Relaxed structures from a DFT study of an ordered monolayer of the silanetriol C4H12O3Si (O-H* + R-Si(OH)3 → O-Si(OH)2R* + H2O, R = butyl) on hydroxylated α-Al2O3(0001), with 15.3 bridging OH per nm²

They can include metastable forms, forms that only their symmetry keeps from distorting, and reference structures, such as a clean host or a free molecule. Many lattices were held, and may come from another functional. Learned potentials proposed many of the starting structures, and made any amorphous part.

A free molecule (4 C, 12 H, 3 O and 1 Si atoms), relaxed in rev-vdW-DF2:
20
pbc="F F F"
O 1.069 -1.288 -2.303
Si 0.048 0.008 -2.199
O 0.886 1.429 -2.317
O -1.002 -0.204 -3.469
C -0.785 0.065 -0.54
C 0.189 -0.025 0.648
C -0.511 0.029 2.007
C 0.465 -0.085 3.177
H 0.942 -1.891 -3.052
H 1.595 1.488 -2.977
H -1.534 0.556 -3.755
H -1.372 1 -0.474
H -1.518 -0.761 -0.493
H 0.924 0.797 0.587
H 0.769 -0.962 0.575
H -1.258 -0.784 2.063
H -1.08 0.973 2.084
H 1.018 -1.037 3.138
H 1.207 0.73 3.153
H -0.053 -0.037 4.147

A free molecule (4 C, 12 H, 3 O and 1 Si atoms), relaxed in rev-vdW-DF2:
20
pbc="F F F"
O -1.27 -1.243 -2.394
Si -0.002 -0.193 -2.235
O 1.273 -1.235 -2.398
O -0.007 0.986 -3.401
C -0.001 0.725 -0.613
C -0.001 -0.183 0.626
C 0.003 0.59 1.946
C 0.002 -0.324 3.171
H -2.165 -0.869 -2.409
H 2.167 -0.859 -2.385
H -0.004 0.705 -4.331
H 0.878 1.396 -0.593
H -0.88 1.397 -0.592
H 0.878 -0.852 0.597
H -0.883 -0.85 0.599
H -0.878 1.257 1.976
H 0.887 1.253 1.974
H -0.887 -0.974 3.178
H 0.003 0.252 4.108
H 0.889 -0.977 3.176

A slab (7 Al, 4 C, 13 H, 14 O and 1 Si atoms), relaxed in rev-vdW-DF2 with the first 5 atoms held:
39
Lattice="4.4914 -1.5559 0 -0.8983 4.6676 0 0 0 36" pbc="T T F"
Al 0.001 0 1
O 2.917 -0.966 1.137
O 1.299 1.069 1.137
O 3.871 1.453 1.137
Al 0.899 2.593 2.002
Al 2.696 0.52 2.3
O -0.216 1.626 3.303
O 2.302 2.115 3.289
O 0.618 4.044 3.306
Al 0 0.002 4.185
Al 0.902 2.595 4.637
O 1.136 0.973 5.498
O 3.851 1.676 5.513
O 2.224 3.572 5.502
Al 2.705 0.503 6.422
Al 0.007 0.004 6.8
O 1.586 -0.439 7.536
H 0.338 2.317 7.489
O 4.141 0.058 7.588
O 2.58 2.076 7.927
H 1.849 -0.493 8.496
H 0.16 1.286 9.187
Si 2.215 2.077 9.543
O 0.901 1.139 9.835
O 1.742 3.669 9.807
H 1.154 3.81 10.572
H 3.924 0.79 10.903
C 3.329 1.705 11.012
H -0.491 4.128 11.104
H 1.737 0.844 12.258
C 2.507 1.635 12.316
H 1.945 2.579 12.469
H 3.9 0.411 13.428
C 3.39 1.387 13.542
H -0.298 3.703 13.566
H 1.828 0.646 14.879
C 2.612 1.421 14.857
H 2.115 2.397 14.996
H 3.271 1.254 15.724

A slab (7 Al, 4 C, 13 H, 14 O and 1 Si atoms), relaxed in rev-vdW-DF2 with the first 5 atoms held:
39
Lattice="4.4914 -1.5559 0 -0.8983 4.6676 0 0 0 36" pbc="T T F"
Al 0.001 0 1
O 2.917 -0.966 1.137
O 1.299 1.069 1.137
O 3.871 1.453 1.137
Al 0.899 2.593 2.002
Al 2.696 0.52 2.299
O -0.217 1.626 3.304
O 2.304 2.115 3.288
O 0.618 4.044 3.306
Al 0.001 0.002 4.19
Al 0.901 2.594 4.633
O 1.137 0.974 5.492
O 3.853 1.68 5.518
O 2.223 3.566 5.503
Al 2.708 0.491 6.397
Al 0.005 0.007 6.824
O 1.597 -0.431 7.542
H 0.356 2.323 7.457
O 4.15 0.075 7.574
O 2.58 2.125 7.971
H 1.829 -0.297 8.505
H 0.001 1.991 9.23
Si 2.223 1.993 9.579
O 2.371 0.339 9.857
O 0.653 2.383 9.869
H 1.814 -0.044 10.56
H 4.358 -0.882 10.888
C 3.123 2.753 11.043
H -0.497 3.653 11.205
C 2.257 2.7 12.319
H 1.474 3.48 12.284
H 1.712 1.74 12.392
H 0.109 0.691 13.486
C 3.087 2.89 13.591
H -0.692 3.604 13.681
H 2.463 -0.807 14.813
C 2.239 2.99 14.858
H 1.614 2.092 14.993
H 2.865 3.098 15.757

A slab (7 Al, 4 C, 13 H, 14 O and 1 Si atoms), relaxed in rev-vdW-DF2 with the first 5 atoms held:
39
Lattice="4.4914 -1.5559 0 -0.8983 4.6676 0 0 0 36" pbc="T T F"
Al 0.001 0 1
O 2.917 -0.966 1.137
O 1.299 1.069 1.137
O 3.871 1.453 1.137
Al 0.899 2.593 2.002
Al 2.696 0.52 2.301
O -0.217 1.625 3.302
O 2.3 2.115 3.29
O 0.618 4.044 3.305
Al -0.001 0.002 4.178
Al 0.902 2.594 4.642
O 1.138 0.97 5.502
O 3.85 1.67 5.509
O 2.221 3.577 5.507
Al 2.71 0.513 6.454
Al 0.007 -0.001 6.77
O 1.574 -0.417 7.547
H 0.381 2.251 7.547
O 4.144 0.033 7.607
O 2.555 2.039 7.887
H 0.803 4.03 8.503
H -0.017 1.096 9.236
Si 2.55 2.292 9.529
O 1.028 2.968 9.749
O 0.05 0.351 9.892
H 0.884 3.413 10.602
H 3.584 0.428 10.913
H 1.808 0.527 11.031
C 2.734 1.117 10.987
C 2.829 1.92 12.302
H 3.674 2.633 12.277
H 1.923 2.546 12.442
H 3.911 0.418 13.42
H 2.155 0.267 13.525
C 2.978 1.007 13.523
C 2.985 1.774 14.845
H -0.681 4.062 14.877
H 2.043 2.333 14.982
H 3.104 1.097 15.706

A slab (21 Al, 8 C, 29 H, 40 O and 2 Si atoms), relaxed in rev-vdW-DF2 with the first 15 atoms held:
100
Lattice="2.6948 7.7793 0 -5.3896 6.2234 0 0 0 36" pbc="T T F"
Al -0.897 4.668 1
Al -5.389 6.224 1
Al -1.796 9.335 1
O -0.621 3.009 1.137
O -2.472 5.258 1.137
O 0.401 5.737 1.137
O -4.091 7.293 1.137
O -1.519 7.677 1.137
O 1.121 8.369 1.137
O -3.37 9.925 1.137
O -0.498 10.404 1.137
O -2.417 12.344 1.137
Al 0.899 2.594 2.002
Al -3.592 4.149 2.002
Al 0.001 7.261 2.002
Al -1.795 2.076 2.299
Al 1.797 5.187 2.3
Al -2.694 6.741 2.3
O -0.223 1.628 3.301
O -2.192 3.67 3.299
O 0.615 4.047 3.308
O -3.873 5.596 3.302
O -1.113 6.288 3.305
O 1.401 6.781 3.298
O -3.091 8.337 3.286
O -0.279 8.712 3.297
O -2.01 10.959 3.299
Al -0.901 4.667 4.191
Al -5.387 6.229 4.178
Al -1.796 9.332 4.162
Al 0.891 2.597 4.645
Al -3.588 4.144 4.643
Al 0.007 7.261 4.64
O -0.631 3.236 5.531
O -2.277 5.14 5.52
O 0.224 5.642 5.527
O -4.271 7.181 5.471
O -1.523 7.888 5.491
O 1.301 8.248 5.524
O -3.172 9.814 5.487
O -0.651 10.296 5.51
O -2.437 12.558 5.504
Al -2.703 6.742 6.427
Al -3.586 11.407 6.436
Al -1.774 2.065 6.502
Al -1.784 9.321 6.73
Al -0.902 4.676 6.798
Al 2.68 7.779 6.767
O -0.375 1.537 7.643
O 0.672 4.242 7.607
O -3.826 5.751 7.556
O -2.963 8.254 7.642
O -0.272 8.868 7.647
O -2.132 10.891 7.594
H -1.41 11.571 7.58
H 0.385 2.162 7.693
O -1.293 6.241 7.694
H -0.561 6.907 7.714
O -1.946 3.569 7.844
O 1.667 6.699 7.866
H -3.909 6.014 8.501
H 0.85 4.345 8.561
H -2.711 8.019 8.552
H -0.289 9.191 8.578
H -2.718 10.924 9.004
H -1.947 5.736 9.27
Si -1.954 3.563 9.517
Si 1.881 6.638 9.524
O -3.155 11.258 9.868
H -0.074 2.032 10.04
O -2.312 5.129 9.976
O -4.896 6 10.005
H -0.512 7.041 9.992
O -0.478 10.353 10.051
H -1.384 10.7 10.229
H 0.381 3.722 10.299
H -4.057 5.565 10.304
C -0.439 2.993 10.434
C 0.431 7.22 10.529
H 0.524 8.315 10.611
C -0.699 2.862 11.949
H 0.035 5.554 11.87
C 0.329 6.614 11.945
H -1.439 2.062 12.132
H -1.157 3.788 12.348
H -4.344 7.868 12.313
H -3.001 12.301 12.361
H -0.498 7.121 12.478
H -4.079 9.598 12.558
C 0.583 2.559 12.73
H 1.993 7.755 12.734
C 1.602 6.725 12.79
C 0.335 2.385 14.227
C 1.367 6.337 14.248
H 0.998 5.303 14.33
H -0.351 1.545 14.422
H -0.122 3.288 14.662
H 0.616 6.996 14.716
H -4.12 8.41 14.774
H -3.097 12.633 14.84

A slab (21 Al, 8 C, 29 H, 40 O and 2 Si atoms), relaxed in rev-vdW-DF2 with the first 15 atoms held:
100
Lattice="1.7966 12.4468 0 -4.4914 1.5559 0 0 0 36" pbc="T T F"
Al -4.49 1.556 1
Al -0.897 4.668 1
Al -1.796 9.335 1
O -1.574 0.59 1.137
O -3.192 2.625 1.137
O -0.621 3.009 1.137
O -2.472 5.258 1.137
O 0.401 5.737 1.137
O -1.519 7.677 1.137
O 1.121 8.369 1.137
O -0.498 10.404 1.137
O -2.417 12.344 1.137
Al -3.592 4.149 2.002
Al 0.001 7.261 2.002
Al -0.897 11.929 2.002
Al -1.795 2.075 2.295
Al -2.693 6.744 2.306
Al 0.898 9.852 2.3
O -0.213 1.628 3.286
O -2.185 3.674 3.297
O -3.867 5.604 3.298
O -1.115 6.292 3.313
O -3.099 8.34 3.316
O -0.284 8.713 3.311
O -2.018 10.951 3.298
O 0.498 11.438 3.292
O -1.185 13.374 3.283
Al -0.003 0.001 4.156
Al -0.887 4.667 4.182
Al -1.8 9.337 4.198
Al -3.576 4.145 4.634
Al -0.903 11.925 4.63
Al -0.011 7.269 4.661
O -1.373 0.482 5.451
O -3.347 2.495 5.453
O -0.599 3.237 5.498
O -2.294 5.146 5.533
O 0.22 5.612 5.523
O -1.54 7.906 5.523
O -3.201 9.845 5.549
O -0.725 10.304 5.521
O -2.423 12.531 5.504
Al -1.756 2.062 6.411
Al -2.703 6.744 6.469
Al 0.848 9.873 6.457
Al -4.443 1.55 6.725
Al -0.887 4.648 6.78
Al -1.852 9.371 6.818
O 0.621 11.391 7.542
H -0.816 12.607 7.546
O -2.903 1.103 7.625
O -0.346 1.532 7.584
O -2.082 3.541 7.604
H -4.049 3.677 7.604
O -1.277 6.235 7.625
O -2.99 8.219 7.632
H -0.544 6.902 7.651
O -0.304 8.891 7.651
O 0.569 4.243 7.848
O -2.237 10.848 7.89
H -1.894 3.235 8.51
H 0.541 11.262 8.513
H -3.123 8.079 8.591
H -0.202 9.201 8.573
H -1.714 5.786 9.002
H -1.736 13.292 9.287
Si -3.786 5.703 9.521
Si -2.051 11.103 9.513
H -0.266 1.894 9.755
O -2.19 5.449 9.84
O -0.458 10.662 9.827
O -2.193 12.694 9.939
O 0.427 5.64 10.196
H 0.385 8.363 10.32
C -0.315 2.818 10.355
H -1.378 3.126 10.377
H -0.518 5.801 10.427
H 0.005 11.075 10.58
H -2.631 9.047 10.67
C -3.071 10.061 10.668
H -0.371 0.423 11.699
C 0.128 2.513 11.798
H -3.272 3.889 11.83
H 1.064 10.085 12.149
C -3.097 10.584 12.115
H -1.687 1.446 12.303
C -0.594 1.282 12.36
H -0.057 3.386 12.452
H -2.072 10.589 12.536
H -0.54 8.201 12.592
H 0.814 7.142 12.993
C 0.482 8.195 13.019
C -0.188 0.946 13.794
H -3.592 2.328 13.865
H 1.102 12.484 14.158
H -0.438 1.768 14.484
C 0.447 8.705 14.458
H 0.094 9.75 14.501
H -3.04 10.232 14.913
H -0.224 8.1 15.087

A slab (21 Al, 8 C, 29 H, 40 O and 2 Si atoms), relaxed in rev-vdW-DF2 with the first 15 atoms held:
100
Lattice="2.6948 7.7793 0 -5.3896 6.2234 0 0 0 36" pbc="T T F"
Al -0.897 4.668 1
Al -5.389 6.224 1
Al -1.796 9.335 1
O -0.621 3.009 1.137
O -2.472 5.258 1.137
O 0.401 5.737 1.137
O -4.091 7.293 1.137
O -1.519 7.677 1.137
O 1.121 8.369 1.137
O -3.37 9.925 1.137
O -0.498 10.404 1.137
O -2.417 12.344 1.137
Al 0.899 2.594 2.002
Al -3.592 4.149 2.002
Al 0.001 7.261 2.002
Al -1.794 2.076 2.299
Al 1.797 5.188 2.3
Al -2.696 6.742 2.299
O -0.219 1.626 3.305
O -2.193 3.67 3.294
O 0.615 4.044 3.302
O -3.877 5.598 3.308
O -1.114 6.291 3.295
O 1.405 6.782 3.298
O -3.094 8.336 3.289
O -0.277 8.715 3.297
O -2.011 10.96 3.304
Al 0 0.005 4.197
Al -0.9 4.67 4.176
Al -1.796 9.331 4.166
Al 0.893 2.596 4.645
Al 0.01 7.263 4.63
Al -0.897 11.926 4.644
O -0.643 3.23 5.513
O -2.279 5.141 5.503
O 0.228 5.636 5.497
O -4.274 7.181 5.497
O -1.526 7.898 5.477
O 1.315 8.242 5.518
O -3.169 9.817 5.487
O -0.657 10.306 5.52
O -2.424 12.561 5.535
Al -2.704 6.746 6.415
Al -3.591 11.407 6.438
Al -1.769 2.061 6.468
Al -1.798 9.342 6.744
Al -0.916 4.67 6.772
Al -5.385 6.222 6.823
H -0.53 6.951 7.418
O 0.654 4.215 7.548
O -3.805 5.763 7.606
O -1.242 6.285 7.594
O -2.953 8.25 7.648
O -0.252 8.853 7.576
H -1.439 11.556 7.635
O -0.398 1.548 7.659
H 0.356 2.177 7.727
O -2.163 10.882 7.659
O 1.627 6.685 7.836
O -1.962 3.602 7.861
H 0.846 4.262 8.504
H -3.517 5.78 8.545
H -2.695 7.975 8.545
H -0.127 8.96 8.534
H -0.737 6.528 9.163
H -2.872 10.897 9.237
Si -1.911 3.613 9.527
Si 1.463 6.585 9.493
H -1.283 10.05 9.785
O -0.13 6.773 9.921
O -3.569 11.208 9.889
H -0.158 0.946 10.007
O -2.498 5.124 9.976
O -0.442 3.378 10.225
H 0.306 4.017 10.283
H 0.138 9.12 10.26
C -0.325 10.12 10.321
H -1.896 5.652 10.538
H -4.564 5.805 10.55
C 2.488 7.75 10.52
C -0.621 10.396 11.806
H 0.901 8.197 11.946
H -2.575 9.484 11.873
H -1.039 11.409 11.916
C 1.975 7.955 11.962
H -1.246 8.355 12.17
H -0.215 1.062 12.39
C -1.605 9.377 12.393
H 0.322 10.382 12.382
H 1.763 5.849 12.451
C 2.176 6.768 12.905
H -2.131 12.81 13.033
C -1.799 9.538 13.9
H -2.181 10.54 14.147
H 0.439 7.131 14.17
C 1.529 7.005 14.269
H -2.513 8.8 14.297
H -0.845 9.405 14.436
H 1.927 7.918 14.742
H 1.707 6.166 14.958
